Relaxed structures from a DFT study of these cases:
- tricarbonyl(cycloheptatriene)molybdenum adsorbed on a full inhibitor layer of pyridine (bound by pyridine → C5H4N* + ½ H2; 4.6 per nm²) on bare Mo(110)
- the reaction Mo(cht)(CO)3 → Mo(cht)(CO)2* + CO* (Mo(cht)(CO)3 = tricarbonyl(cycloheptatriene)molybdenum) at a full inhibitor layer of pyridine (bound by pyridine → C5H4N* + ½ H2; 4.6 per nm²) on bare Mo(110)
- the reaction [C5H4N]* + Mo(cht)(CO)3 → [C5H4N]Mo(cht)(CO)2* + CO (Mo(cht)(CO)3 = tricarbonyl(cycloheptatriene)molybdenum) at a full inhibitor layer of pyridine (bound by pyridine → C5H4N* + ½ H2; 4.6 per nm²) on bare Mo(110)
- tricarbonyl(cycloheptatriene)molybdenum adsorbed on a full inhibitor layer of pyridine (bound by pyridine → C5H4N* + ½ H2; 4.6 per nm²), less one molecule per cell, on bare Mo(110)
- the reaction Mo(cht)(CO)3 → Mo(cht)(CO)2* + CO* (Mo(cht)(CO)3 = tricarbonyl(cycloheptatriene)molybdenum) at a full inhibitor layer of pyridine (bound by pyridine → C5H4N* + ½ H2; 4.6 per nm²), less one molecule per cell, on bare Mo(110)

They can include metastable forms and reference structures, such as a clean host or a free molecule. Learned potentials proposed many of the starting structures, and made any amorphous part.

A slab (C45H36Mo89N7O3), relaxed in r2SCAN+rVV10 with the first 44 atoms held:
180
Lattice="12.9631 0 0 -6.1003 11.8623 0 0 0 30" pbc="T T F"
Mo 6.482 0 6
Mo 9.15 0.539 6
Mo 11.819 1.078 6
Mo 1.525 1.618 6
Mo 4.194 2.157 6
Mo 6.863 2.696 6
Mo 9.532 3.235 6
Mo -0.762 3.774 6
Mo 1.906 4.314 6
Mo 4.575 4.853 6
Mo 7.244 5.392 6
Mo -3.05 5.931 6
Mo -0.381 6.47 6
Mo 2.288 7.01 6
Mo 4.957 7.549 6
Mo 7.625 8.088 6
Mo -2.669 8.627 6
Mo 0 9.166 6
Mo 2.669 9.706 6
Mo 5.338 10.245 6
Mo -4.957 10.784 6
Mo -2.288 11.323 6
Mo 0 0 8.223
Mo 2.669 0.539 8.223
Mo 5.338 1.078 8.223
Mo 8.007 1.618 8.223
Mo 10.676 2.157 8.223
Mo 0.381 2.696 8.223
Mo 3.05 3.235 8.223
Mo 5.719 3.774 8.223
Mo 8.388 4.314 8.223
Mo -1.906 4.853 8.223
Mo 0.763 5.392 8.223
Mo 3.431 5.931 8.223
Mo 6.1 6.47 8.223
Mo 8.769 7.01 8.223
Mo -1.525 7.549 8.223
Mo 1.144 8.088 8.223
Mo 3.813 8.627 8.223
Mo 6.482 9.166 8.223
Mo -3.813 9.706 8.223
Mo -1.144 10.245 8.223
Mo 1.525 10.784 8.223
Mo 4.194 11.323 8.223
Mo 6.45 0.01 10.414
Mo 6.874 2.692 10.444
Mo -0.774 3.786 10.412
Mo 4.975 7.539 10.439
Mo 7.622 8.112 10.447
Mo 2.676 9.688 10.448
Mo 5.311 10.26 10.439
Mo -2.284 11.288 10.434
Mo 9.14 0.536 10.479
Mo 11.831 1.084 10.493
Mo 1.551 1.614 10.455
Mo 4.17 2.165 10.462
Mo 9.543 3.247 10.47
Mo 1.878 4.302 10.494
Mo 4.562 4.839 10.463
Mo 7.239 5.385 10.465
Mo 9.888 5.957 10.457
Mo -0.384 6.479 10.486
Mo 2.282 7.019 10.456
Mo -2.656 8.63 10.462
Mo 0.018 9.178 10.485
Mo -4.971 10.772 10.473
Mo 5.372 1.075 12.54
Mo 2.629 0.512 12.582
Mo 8.019 1.63 12.627
Mo 10.679 2.143 12.645
Mo 5.736 3.788 12.641
Mo 8.367 4.294 12.626
Mo -1.835 4.831 12.636
Mo 3.402 5.877 12.608
Mo 6.059 6.484 12.588
Mo 8.763 7.008 12.571
Mo -1.514 7.552 12.627
Mo 3.814 8.677 12.597
Mo -1.142 10.225 12.644
Mo 4.219 11.329 12.622
Mo 6.857 11.824 12.625
Mo 0.344 2.663 12.704
Mo 0.787 5.389 12.651
Mo 1.16 8.009 12.685
Mo 6.469 9.127 12.668
Mo -3.74 9.768 12.714
Mo 1.533 10.829 12.655
Mo 3.163 3.201 12.77
C 6.819 0.597 14.235
C -2.685 6.291 14.195
C 2.81 10.085 14.228
C 1.201 1.424 14.259
C -1.287 3.298 14.27
N -0.222 4.254 14.303
N 5.126 5.385 14.258
N 9.131 5.46 14.298
N 0.005 11.222 14.28
N 2.574 1.781 14.362
C 4.033 4.471 14.369
N 2.428 8.717 14.358
C 7.281 9.318 14.657
N -4.333 9.517 14.772
H 6.468 6.681 15.199
H -1.256 7.421 15.346
H 3.548 11.805 15.311
H 12.496 0.608 15.378
C 0.597 0.82 15.407
H 4.354 1.646 15.439
C 5.634 6.009 15.38
C -2.163 6.826 15.404
H -0.657 9.634 15.445
C 3.338 10.742 15.384
C 7.096 1.22 15.494
C 3.3 1.394 15.47
H 7.592 2.185 15.468
H 10.287 2.213 15.51
C 11.124 2.906 15.531
H 7.754 4.518 15.531
C 0.223 4.715 15.528
C 8.597 5.199 15.535
H 1.011 5.456 15.474
H 2.44 7.012 15.548
C 2.698 8.064 15.535
C -0.244 10.634 15.505
C 3.505 4.324 15.693
H 2.642 3.688 15.82
H 5.486 8.943 15.764
C 6.55 9.115 15.839
C -3.726 9.543 15.965
H -2.662 9.739 15.958
C 1.322 0.557 16.54
C 2.713 0.819 16.557
C 5.132 5.822 16.628
C -2.748 6.588 16.617
C 3.197 8.701 16.634
C 3.506 10.08 16.571
C 6.748 0.653 16.689
C -1.369 3.377 16.72
C -0.302 4.308 16.713
C 9.092 5.739 16.686
C 0.032 11.238 16.69
C 4.023 4.959 16.788
O 0.219 7.711 17.141
C 7.176 9.106 17.075
C -4.416 9.336 17.147
H 0.839 0.127 17.408
H 3.322 0.562 17.415
H 3.889 10.601 17.442
H 5.582 6.349 17.46
H -2.34 7.026 17.519
H 3.345 8.129 17.541
H 6.955 1.164 17.623
H 0.083 4.733 17.633
H 8.632 5.493 17.635
H -0.204 10.723 17.614
H 11.142 3.069 17.656
H 3.582 4.801 17.767
H 6.597 8.941 17.98
H -3.883 9.362 18.09
C 0.113 7.606 18.289
H 3.49 6.951 19.352
H 2.011 5.119 19.624
H 2.588 9.13 19.616
O -2.585 5.717 19.947
O -2.069 9.833 19.987
C -1.625 6.357 20.061
C -1.29 8.981 20.105
Mo -0.03 7.491 20.242
C 1.915 5.926 20.341
C 2.935 7.034 20.287
C 2.273 8.389 20.342
H 3.669 6.928 21.098
H 0.553 4.753 21.447
C 1.052 5.715 21.399
C 1.518 8.848 21.407
H 1.324 9.914 21.459
C 0.618 6.666 22.376
C 0.821 8.06 22.376
H -0.044 6.286 23.145
H 0.299 8.612 23.148

A slab (C45H36Mo89N7O3), relaxed in r2SCAN+rVV10 with the first 44 atoms held:
180
Lattice="12.9631 0 0 -6.1003 11.8623 0 0 0 30" pbc="T T F"
Mo 6.482 0 6
Mo 9.15 0.539 6
Mo 11.819 1.078 6
Mo 1.525 1.618 6
Mo 4.194 2.157 6
Mo 6.863 2.696 6
Mo 9.532 3.235 6
Mo -0.762 3.774 6
Mo 1.906 4.314 6
Mo 4.575 4.853 6
Mo 7.244 5.392 6
Mo -3.05 5.931 6
Mo -0.381 6.47 6
Mo 2.288 7.01 6
Mo 4.957 7.549 6
Mo 7.625 8.088 6
Mo -2.669 8.627 6
Mo 0 9.166 6
Mo 2.669 9.706 6
Mo 5.338 10.245 6
Mo -4.957 10.784 6
Mo -2.288 11.323 6
Mo 0 0 8.223
Mo 2.669 0.539 8.223
Mo 5.338 1.078 8.223
Mo 8.007 1.618 8.223
Mo 10.676 2.157 8.223
Mo 0.381 2.696 8.223
Mo 3.05 3.235 8.223
Mo 5.719 3.774 8.223
Mo 8.388 4.314 8.223
Mo -1.906 4.853 8.223
Mo 0.763 5.392 8.223
Mo 3.431 5.931 8.223
Mo 6.1 6.47 8.223
Mo 8.769 7.01 8.223
Mo -1.525 7.549 8.223
Mo 1.144 8.088 8.223
Mo 3.813 8.627 8.223
Mo 6.482 9.166 8.223
Mo -3.813 9.706 8.223
Mo -1.144 10.245 8.223
Mo 1.525 10.784 8.223
Mo 4.194 11.323 8.223
Mo 6.453 0.008 10.417
Mo 6.876 2.695 10.445
Mo -0.776 3.787 10.409
Mo 4.973 7.537 10.439
Mo 7.623 8.112 10.448
Mo 2.676 9.687 10.45
Mo 5.308 10.259 10.438
Mo -2.283 11.288 10.433
Mo 9.14 0.538 10.478
Mo 11.83 1.084 10.49
Mo 1.55 1.612 10.452
Mo 4.172 2.165 10.463
Mo 9.543 3.249 10.471
Mo 1.88 4.3 10.494
Mo 4.563 4.839 10.463
Mo 7.241 5.388 10.468
Mo 9.889 5.96 10.46
Mo -0.383 6.478 10.482
Mo 2.283 7.018 10.454
Mo -2.656 8.632 10.462
Mo 0.017 9.178 10.484
Mo -4.974 10.77 10.476
Mo 5.372 1.076 12.54
Mo 2.628 0.508 12.579
Mo 8.021 1.637 12.625
Mo 10.677 2.142 12.642
Mo 5.74 3.792 12.643
Mo 8.372 4.305 12.633
Mo -1.833 4.83 12.636
Mo 0.787 5.39 12.645
Mo 3.402 5.875 12.61
Mo 6.059 6.487 12.588
Mo 8.767 7.013 12.582
Mo -1.513 7.552 12.628
Mo 3.807 8.675 12.608
Mo -1.146 10.227 12.646
Mo 4.211 11.327 12.617
Mo 6.856 11.82 12.626
Mo 0.344 2.663 12.697
Mo 1.153 8.013 12.677
Mo 6.454 9.126 12.663
Mo -3.739 9.763 12.717
Mo 1.53 10.834 12.654
Mo 3.166 3.199 12.771
C 6.821 0.607 14.233
C 1.197 1.424 14.241
C -2.638 6.308 14.211
C 2.826 10.089 14.234
C -1.292 3.297 14.262
N -0.199 4.225 14.29
N 5.122 5.387 14.253
N 9.154 5.502 14.304
N -0.001 11.235 14.28
N 2.572 1.778 14.356
C 4.049 4.454 14.371
N 2.381 8.74 14.365
C 7.229 9.311 14.66
N -4.376 9.453 14.76
H 6.436 6.723 15.18
H 12.486 0.585 15.339
H 3.614 11.781 15.325
C 0.591 0.781 15.369
C 3.299 1.342 15.445
H 4.352 1.6 15.428
C 5.599 6.054 15.365
C -2.077 6.774 15.436
H -1.147 7.337 15.381
C 3.323 10.737 15.408
C 7.096 1.237 15.489
H 7.596 2.2 15.457
H 10.256 2.253 15.507
C 11.119 2.915 15.526
H 7.743 4.595 15.527
C 0.278 4.652 15.514
C 8.62 5.233 15.541
H 1.106 5.347 15.455
H -0.691 9.666 15.451
C -0.263 10.66 15.509
H 2.17 7.082 15.599
C 2.492 8.116 15.585
C 3.513 4.323 15.694
H 2.676 3.653 15.823
H 5.425 9.029 15.785
C 6.498 9.141 15.849
C -3.757 9.43 15.948
H -2.686 9.577 15.929
C 1.321 0.453 16.48
C 2.713 0.71 16.502
C 5.057 5.92 16.602
C 3.366 10.1 16.618
C 6.741 0.679 16.686
C -1.354 3.369 16.713
C -0.251 4.26 16.7
C 9.157 5.703 16.703
C -2.642 6.5 16.651
C 2.941 8.75 16.705
C 0.015 11.27 16.691
C 3.969 5.034 16.769
C 7.137 9.075 17.077
C -4.443 9.228 17.132
H 3.327 0.406 17.341
H -5.258 11.839 17.324
H 5.457 6.502 17.423
H 3.718 10.621 17.501
H 6.951 1.193 17.618
H 0.165 4.654 17.62
H 8.699 5.441 17.648
H -2.187 6.859 17.566
H 2.962 8.211 17.642
H -0.222 10.761 17.617
H 11.141 3.092 17.65
H 3.488 4.936 17.736
H 2.055 3.032 17.979
H 6.562 8.923 17.985
H -3.899 9.196 18.068
H 0.072 2.03 18.76
C 2.054 2.706 19.012
H 4.146 3.075 19.102
O 2.178 6.643 19.396
C 0.885 2.131 19.472
C 3.384 2.59 19.712
H 3.68 1.537 19.812
O -1.854 4.928 19.823
C 1.723 5.71 19.907
C -0.793 4.604 20.158
C 0.573 1.767 20.822
Mo 0.999 4.094 20.77
H -0.388 1.291 20.976
C 3.321 3.259 21.062
H 4.111 3.956 21.315
C 1.29 2.087 21.987
C 2.503 2.846 22.094
C 0.561 5.191 22.344
H 0.812 1.825 22.923
H 2.724 3.217 23.089
O 0.272 5.842 23.253

A slab (C45H36Mo89N7O3), relaxed in r2SCAN+rVV10 with the first 44 atoms held:
180
Lattice="12.9631 0 0 -6.1003 11.8623 0 0 0 30" pbc="T T F"
Mo 6.482 0 6
Mo 9.15 0.539 6
Mo 11.819 1.078 6
Mo 1.525 1.618 6
Mo 4.194 2.157 6
Mo 6.863 2.696 6
Mo 9.532 3.235 6
Mo -0.762 3.774 6
Mo 1.906 4.314 6
Mo 4.575 4.853 6
Mo 7.244 5.392 6
Mo -3.05 5.931 6
Mo -0.381 6.47 6
Mo 2.288 7.01 6
Mo 4.957 7.549 6
Mo 7.625 8.088 6
Mo -2.669 8.627 6
Mo 0 9.166 6
Mo 2.669 9.706 6
Mo 5.338 10.245 6
Mo -4.957 10.784 6
Mo -2.288 11.323 6
Mo 0 0 8.223
Mo 2.669 0.539 8.223
Mo 5.338 1.078 8.223
Mo 8.007 1.618 8.223
Mo 10.676 2.157 8.223
Mo 0.381 2.696 8.223
Mo 3.05 3.235 8.223
Mo 5.719 3.774 8.223
Mo 8.388 4.314 8.223
Mo -1.906 4.853 8.223
Mo 0.763 5.392 8.223
Mo 3.431 5.931 8.223
Mo 6.1 6.47 8.223
Mo 8.769 7.01 8.223
Mo -1.525 7.549 8.223
Mo 1.144 8.088 8.223
Mo 3.813 8.627 8.223
Mo 6.482 9.166 8.223
Mo -3.813 9.706 8.223
Mo -1.144 10.245 8.223
Mo 1.525 10.784 8.223
Mo 4.194 11.323 8.223
Mo 9.547 3.198 10.44
Mo -0.755 3.795 10.422
Mo 7.254 5.426 10.422
Mo -0.367 6.456 10.42
Mo 2.27 7.01 10.446
Mo 4.955 7.549 10.402
Mo 2.669 9.678 10.407
Mo 5.31 10.255 10.417
Mo 9.13 0.521 10.477
Mo 11.838 1.086 10.47
Mo 1.559 1.632 10.473
Mo 4.195 2.176 10.478
Mo 6.881 2.707 10.465
Mo 1.902 4.31 10.497
Mo 4.529 4.847 10.46
Mo 9.893 5.924 10.457
Mo 7.652 8.101 10.491
Mo -2.659 8.625 10.464
Mo 0.018 9.168 10.478
Mo -4.963 10.776 10.483
Mo -2.277 11.319 10.493
Mo 0.35 11.848 10.453
Mo -1.861 4.824 12.55
Mo -1.487 7.534 12.536
Mo 4.144 11.311 12.549
Mo 2.563 0.558 12.602
Mo 5.802 3.933 12.595
Mo 0.795 5.382 12.637
Mo 6.106 6.529 12.576
Mo 1.143 8.081 12.611
Mo 3.805 8.629 12.555
Mo 6.423 9.211 12.601
Mo 6.804 11.827 12.593
Mo 5.362 1.128 12.677
Mo 7.923 1.55 12.673
Mo 10.699 2.203 12.657
Mo 0.313 2.656 12.675
Mo 8.471 4.309 12.711
Mo 3.475 5.931 12.65
Mo 8.775 7.068 12.721
Mo -1.292 10.249 12.734
Mo 1.487 10.777 12.702
Mo -3.833 9.788 12.842
Mo 3.191 3.188 13.011
C 0.998 1.286 14.228
C 4.961 2.827 14.167
C 7.203 5.285 14.164
C 3.141 10.176 14.202
O 9.419 1.691 14.298
C 8.741 2.841 14.255
C -1.099 3.393 14.338
N -0.517 4.686 14.322
C -1.829 8.802 14.335
N 2.309 9.01 14.265
C 6.701 0.039 14.383
O 7.208 6.612 14.378
N -2.833 7.791 14.358
N -0.776 11.591 14.355
N 2.257 1.822 14.549
C 2.902 4.732 14.62
C 7.009 9.519 14.638
N 3.84 5.731 14.719
N -4.655 9.808 14.902
H 12.225 0.264 14.999
Mo 7.136 3.562 15.123
C 0.242 0.657 15.257
H -0.103 6.44 15.329
H -2.597 11.483 15.291
C 3.6 10.705 15.447
H 4.224 11.591 15.412
O 5.287 2.79 15.454
C -0.46 5.429 15.466
H 9.083 6.415 15.483
C -3.09 7.143 15.538
H 1.523 7.507 15.47
C 2.062 8.445 15.499
C -1.028 8.916 15.516
H 5.153 8.923 15.498
H -0.162 9.559 15.474
C -1.552 11.66 15.476
C -1.473 2.908 15.626
C 7.212 0.361 15.673
H 11.053 1.927 15.697
H 1.343 3.764 15.739
C 6.174 9.185 15.714
H 8.248 0.629 15.757
C 2.147 4.478 15.776
H 4.98 7.021 15.834
C 2.649 1.788 15.864
C 4.177 6.298 15.874
H 3.589 2.267 16.084
C -4.192 9.789 16.156
H 9.257 4.707 16.308
H -3.143 9.994 16.298
C 0.657 0.646 16.56
C 8.283 4.494 16.746
C -0.808 4.94 16.691
C -2.43 7.4 16.702
C -1.325 8.271 16.685
C 2.469 8.998 16.674
C 3.257 10.17 16.654
C -1.023 11.843 16.714
C 6.456 0.224 16.809
C -1.307 3.632 16.775
C 1.888 1.248 16.866
H 8.994 2.48 16.925
C 2.468 5.069 16.986
C 3.524 5.965 17.05
C 6.64 9.174 17.016
H 7.905 6.581 17.095
C 8.185 3.142 17.225
C 7.971 9.491 17.247
H 0.03 0.222 17.334
H -0.698 5.566 17.564
C 7.802 5.635 17.628
H -2.737 6.88 17.598
H -0.711 8.427 17.567
H 2.216 8.5 17.601
H 3.606 10.62 17.576
H -1.663 11.82 17.587
H -1.604 3.212 17.73
H 6.913 0.347 17.777
H 5.976 8.916 17.836
H 2.25 1.313 17.885
H 1.904 4.809 17.875
H 3.814 6.428 17.981
H 5.839 6.481 18.068
C 6.413 5.569 18.17
H -4.56 9.488 18.24
C 7.494 2.703 18.401
H 8.498 5.682 18.486
H 7.824 1.737 18.771
C 5.87 4.547 18.856
C 6.48 3.275 19.11
H 4.881 4.696 19.285
H 6.066 2.695 19.93

A slab (C45H36Mo89N7O3), relaxed in r2SCAN+rVV10 with the first 44 atoms held:
180
Lattice="12.9631 0 0 -6.1003 11.8623 0 0 0 30" pbc="T T F"
Mo 6.482 0 6
Mo 9.15 0.539 6
Mo 11.819 1.078 6
Mo 1.525 1.618 6
Mo 4.194 2.157 6
Mo 6.863 2.696 6
Mo 9.532 3.235 6
Mo -0.762 3.774 6
Mo 1.906 4.314 6
Mo 4.575 4.853 6
Mo 7.244 5.392 6
Mo -3.05 5.931 6
Mo -0.381 6.47 6
Mo 2.288 7.01 6
Mo 4.957 7.549 6
Mo 7.625 8.088 6
Mo -2.669 8.627 6
Mo 0 9.166 6
Mo 2.669 9.706 6
Mo 5.338 10.245 6
Mo -4.957 10.784 6
Mo -2.288 11.323 6
Mo 0 0 8.223
Mo 2.669 0.539 8.223
Mo 5.338 1.078 8.223
Mo 8.007 1.618 8.223
Mo 10.676 2.157 8.223
Mo 0.381 2.696 8.223
Mo 3.05 3.235 8.223
Mo 5.719 3.774 8.223
Mo 8.388 4.314 8.223
Mo -1.906 4.853 8.223
Mo 0.763 5.392 8.223
Mo 3.431 5.931 8.223
Mo 6.1 6.47 8.223
Mo 8.769 7.01 8.223
Mo -1.525 7.549 8.223
Mo 1.144 8.088 8.223
Mo 3.813 8.627 8.223
Mo 6.482 9.166 8.223
Mo -3.813 9.706 8.223
Mo -1.144 10.245 8.223
Mo 1.525 10.784 8.223
Mo 4.194 11.323 8.223
Mo 6.449 0.014 10.422
Mo 1.525 1.614 10.421
Mo 4.178 2.179 10.435
Mo 6.876 2.689 10.436
Mo -0.756 3.779 10.435
Mo -3.045 5.937 10.45
Mo 2.262 6.999 10.449
Mo 4.947 7.522 10.439
Mo 2.667 9.683 10.434
Mo 9.147 0.535 10.475
Mo 11.823 1.102 10.465
Mo 9.539 3.241 10.461
Mo 1.889 4.32 10.469
Mo 4.588 4.864 10.472
Mo 7.257 5.39 10.498
Mo -0.391 6.474 10.476
Mo 7.649 8.088 10.45
Mo -2.659 8.62 10.488
Mo 0.015 9.167 10.467
Mo 5.325 10.274 10.452
Mo -4.96 10.785 10.509
Mo -2.289 11.284 10.458
Mo 6.34 9.159 12.521
Mo 2.691 0.591 12.593
Mo 5.387 1.153 12.574
Mo 8.042 1.638 12.603
Mo 10.706 2.124 12.621
Mo 3.064 3.203 12.6
Mo 8.407 4.315 12.595
Mo -1.9 4.832 12.573
Mo 3.369 5.859 12.632
Mo -1.546 7.555 12.637
Mo 3.677 8.658 12.558
Mo 1.521 10.847 12.63
Mo 4.195 11.35 12.601
Mo 0.372 2.653 12.655
Mo 5.768 3.743 12.695
Mo 0.775 5.391 12.664
Mo 6.043 6.537 12.718
Mo 1.098 8.03 12.658
Mo -1.142 10.28 12.713
Mo 0.089 0.012 12.785
Mo 8.673 7.128 12.779
Mo -3.83 9.692 12.901
C -2.545 11.187 14.032
C 6.794 0.551 14.224
C -1.169 3.363 14.244
N 9.4 5.408 14.23
C -2.45 6.296 14.225
C 2.799 10.123 14.24
C 7.223 10.315 14.242
N 2.288 2.086 14.276
C 4.992 5.453 14.277
N 0.109 11.131 14.348
C 1.189 1.213 14.36
N -0.053 4.235 14.353
N 2.208 8.837 14.394
C 6.021 9.622 14.615
N 5.751 4.371 14.731
C 7.289 7.509 14.735
C 6.021 8.205 14.716
H 3.326 6.728 14.815
C 8.483 8.373 14.828
N -4.565 9.784 14.887
H 5.178 10.174 14.981
H 3.817 3.12 15.22
C 3.963 5.91 15.15
H 5.16 7.743 15.183
H 7.718 2.151 15.314
H 8.061 4.275 15.333
O -2.494 11.475 15.253
H 3.686 11.763 15.325
C 7.233 1.185 15.417
H 10.374 2.201 15.377
C 2.94 2.521 15.41
C 8.907 4.942 15.425
H 7.339 6.626 15.367
C 3.302 10.75 15.417
C 11.241 2.856 15.452
C -1.901 6.624 15.498
H -1.03 7.272 15.515
H -3.706 8.006 15.484
C 0.454 4.516 15.593
H 1.338 5.142 15.591
H -0.538 9.618 15.609
C -0.055 10.586 15.592
C 0.791 0.846 15.697
H 1.504 7.396 15.713
C 2.088 8.309 15.654
H -0.138 0.303 15.799
C 5.755 4.054 16.037
H 6.419 3.258 16.345
C 3.933 5.535 16.483
C 9.412 5.312 16.632
C 3.286 10.131 16.642
C 7.029 0.627 16.654
C 2.519 2.237 16.661
C -1.214 3.186 16.681
C -0.104 4.048 16.749
C -2.443 6.182 16.674
C 0.308 11.23 16.739
C 1.406 1.362 16.827
C 2.634 8.889 16.766
Mo -3.762 10.855 16.811
C 4.912 4.658 16.957
H 3.206 5.971 17.16
H 6.046 8.66 17.154
C -2.559 9.461 17.355
H 3.047 2.644 17.512
H 8.961 4.925 17.537
H 3.697 10.624 17.516
H 6.55 10.886 17.478
H 7.327 1.151 17.556
H 11.297 2.798 17.586
H -2.025 6.495 17.62
H 0.338 4.324 17.698
H 2.501 8.421 17.732
O -1.648 8.813 17.712
H 0.108 10.758 17.691
H 0.917 1.292 17.79
C 6.892 8.823 17.814
C 7.301 10.213 17.896
H 4.995 4.405 18.006
H 6.932 6.771 18.139
C -2.719 11.767 18.169
C 7.398 7.716 18.407
C -4.82 10.796 18.883
O 4.037 0.398 18.995
H -5.087 11.814 19.167
C 8.526 7.633 19.299
H 8.94 6.636 19.439
C -3.834 8.631 19.965
C -4.279 10.057 20.09
H -3.457 10.643 20.512
H -2.962 8.372 20.559
H -5.074 10.095 20.855

A slab (C44H36Mo89N7O2), relaxed in r2SCAN+rVV10 with the first 44 atoms held:
178
Lattice="12.9631 0 0 -6.1003 11.8623 0 0 0 30" pbc="T T F"
Mo 6.482 0 6
Mo 9.15 0.539 6
Mo 11.819 1.078 6
Mo 1.525 1.618 6
Mo 4.194 2.157 6
Mo 6.863 2.696 6
Mo 9.532 3.235 6
Mo -0.762 3.774 6
Mo 1.906 4.314 6
Mo 4.575 4.853 6
Mo 7.244 5.392 6
Mo -3.05 5.931 6
Mo -0.381 6.47 6
Mo 2.288 7.01 6
Mo 4.957 7.549 6
Mo 7.625 8.088 6
Mo -2.669 8.627 6
Mo 0 9.166 6
Mo 2.669 9.706 6
Mo 5.338 10.245 6
Mo -4.957 10.784 6
Mo -2.288 11.323 6
Mo 0 0 8.223
Mo 2.669 0.539 8.223
Mo 5.338 1.078 8.223
Mo 8.007 1.618 8.223
Mo 10.676 2.157 8.223
Mo 0.381 2.696 8.223
Mo 3.05 3.235 8.223
Mo 5.719 3.774 8.223
Mo 8.388 4.314 8.223
Mo -1.906 4.853 8.223
Mo 0.763 5.392 8.223
Mo 3.431 5.931 8.223
Mo 6.1 6.47 8.223
Mo 8.769 7.01 8.223
Mo -1.525 7.549 8.223
Mo 1.144 8.088 8.223
Mo 3.813 8.627 8.223
Mo 6.482 9.166 8.223
Mo -3.813 9.706 8.223
Mo -1.144 10.245 8.223
Mo 1.525 10.784 8.223
Mo 4.194 11.323 8.223
Mo 6.45 0.014 10.415
Mo 1.545 1.597 10.448
Mo 4.186 2.183 10.432
Mo 6.873 2.69 10.43
Mo -0.751 3.774 10.431
Mo 4.956 7.528 10.449
Mo 2.665 9.68 10.443
Mo 9.143 0.536 10.474
Mo 11.823 1.107 10.462
Mo 9.538 3.246 10.462
Mo 1.891 4.316 10.471
Mo 4.589 4.871 10.477
Mo 7.261 5.401 10.506
Mo -3.047 5.931 10.454
Mo -0.387 6.47 10.472
Mo 2.262 7 10.452
Mo 7.647 8.092 10.458
Mo -2.668 8.6 10.458
Mo -0.003 9.172 10.479
Mo 5.322 10.273 10.454
Mo -4.962 10.779 10.493
Mo -2.291 11.283 10.468
Mo 2.705 0.588 12.584
Mo 5.375 1.09 12.571
Mo 8.042 1.636 12.605
Mo 10.7 2.131 12.619
Mo 3.065 3.204 12.591
Mo 8.391 4.317 12.593
Mo -1.867 4.822 12.579
Mo 3.391 5.859 12.631
Mo -1.542 7.541 12.625
Mo 3.673 8.666 12.569
Mo 6.352 9.164 12.553
Mo -1.158 10.243 12.627
Mo 1.527 10.841 12.637
Mo 4.192 11.357 12.587
Mo 0.358 2.689 12.672
Mo 5.747 3.739 12.656
Mo 0.778 5.406 12.663
Mo 6.019 6.556 12.74
Mo 1.086 8.02 12.676
Mo 0.103 0.028 12.766
Mo 8.686 7.19 12.789
Mo -3.783 9.74 12.806
C 6.895 0.577 14.198
N 2.194 2.091 14.242
N 9.354 5.346 14.228
C -2.53 6.272 14.217
C 7.28 10.395 14.215
N -0.078 11.318 14.244
C 1.146 1.155 14.343
C -1.189 3.329 14.27
C 2.777 10.08 14.258
N -0.115 4.262 14.362
C 4.986 5.54 14.363
N 2.126 8.823 14.405
N 5.666 4.366 14.681
C 6.127 9.672 14.659
C 7.502 7.653 14.827
C 6.2 8.267 14.811
C -4.303 8.549 14.803
N -4.424 9.982 14.809
H 5.247 10.193 14.986
H 3.512 6.916 15.114
H 3.563 3.341 15.176
H 8.043 4.174 15.325
C 4.086 6.029 15.342
H 5.376 7.766 15.297
C 7.38 1.085 15.438
H 8.02 1.963 15.397
H 10.412 2.134 15.43
C 2.737 2.67 15.367
C 8.859 4.88 15.418
H 7.608 6.768 15.445
H -3.463 8.233 15.398
H -1 9.872 15.431
C 3.3 10.669 15.444
H 3.747 11.658 15.362
C 11.224 2.855 15.491
C -2.016 6.641 15.497
H -1.168 7.321 15.521
C -0.346 10.735 15.472
C 0.345 4.628 15.597
H 1.211 5.28 15.585
C 0.698 0.864 15.686
H 1.325 7.411 15.698
C 1.939 8.304 15.66
H 12.746 0.293 15.777
C 5.688 3.9 15.939
H 6.255 2.995 16.112
C 7.099 0.483 16.627
C 2.252 2.468 16.61
C 9.315 5.301 16.629
C 4.07 5.516 16.634
C 0.186 11.189 16.632
C -1.297 3.292 16.712
C -2.572 6.211 16.671
C 3.198 10.068 16.674
C 1.207 1.519 16.794
C -0.234 4.211 16.763
C 2.468 8.868 16.786
C 4.946 4.481 16.959
Mo -4.046 10.89 16.971
H 5.701 9.396 17.125
C 3.497 0.185 17.344
H 2.701 2.98 17.448
H 3.424 5.958 17.385
C -2.69 9.584 17.385
H 8.858 4.916 17.532
H 7.481 0.882 17.56
H 11.201 2.936 17.626
H -2.177 6.555 17.617
H 3.601 10.55 17.557
H -0.05 10.675 17.551
H 0.683 1.488 17.738
H 0.162 4.565 17.706
H 6.61 7.333 17.683
O -1.774 8.921 17.686
O 4.318 0.879 17.827
H 2.273 8.418 17.752
C 6.553 9.461 17.788
H 5.014 4.075 17.959
H 6.115 11.506 17.966
C 7.103 8.176 18.162
C 6.824 10.729 18.255
C 8.095 7.892 19.021
C -4.977 11.172 18.962
H 8.339 6.846 19.18
C -3.891 10.291 19.215
H 1.145 0.316 19.365
H -3.041 10.786 19.682
C -4.032 8.874 19.764
H -3.031 8.452 19.891
H -4.424 8.988 20.786
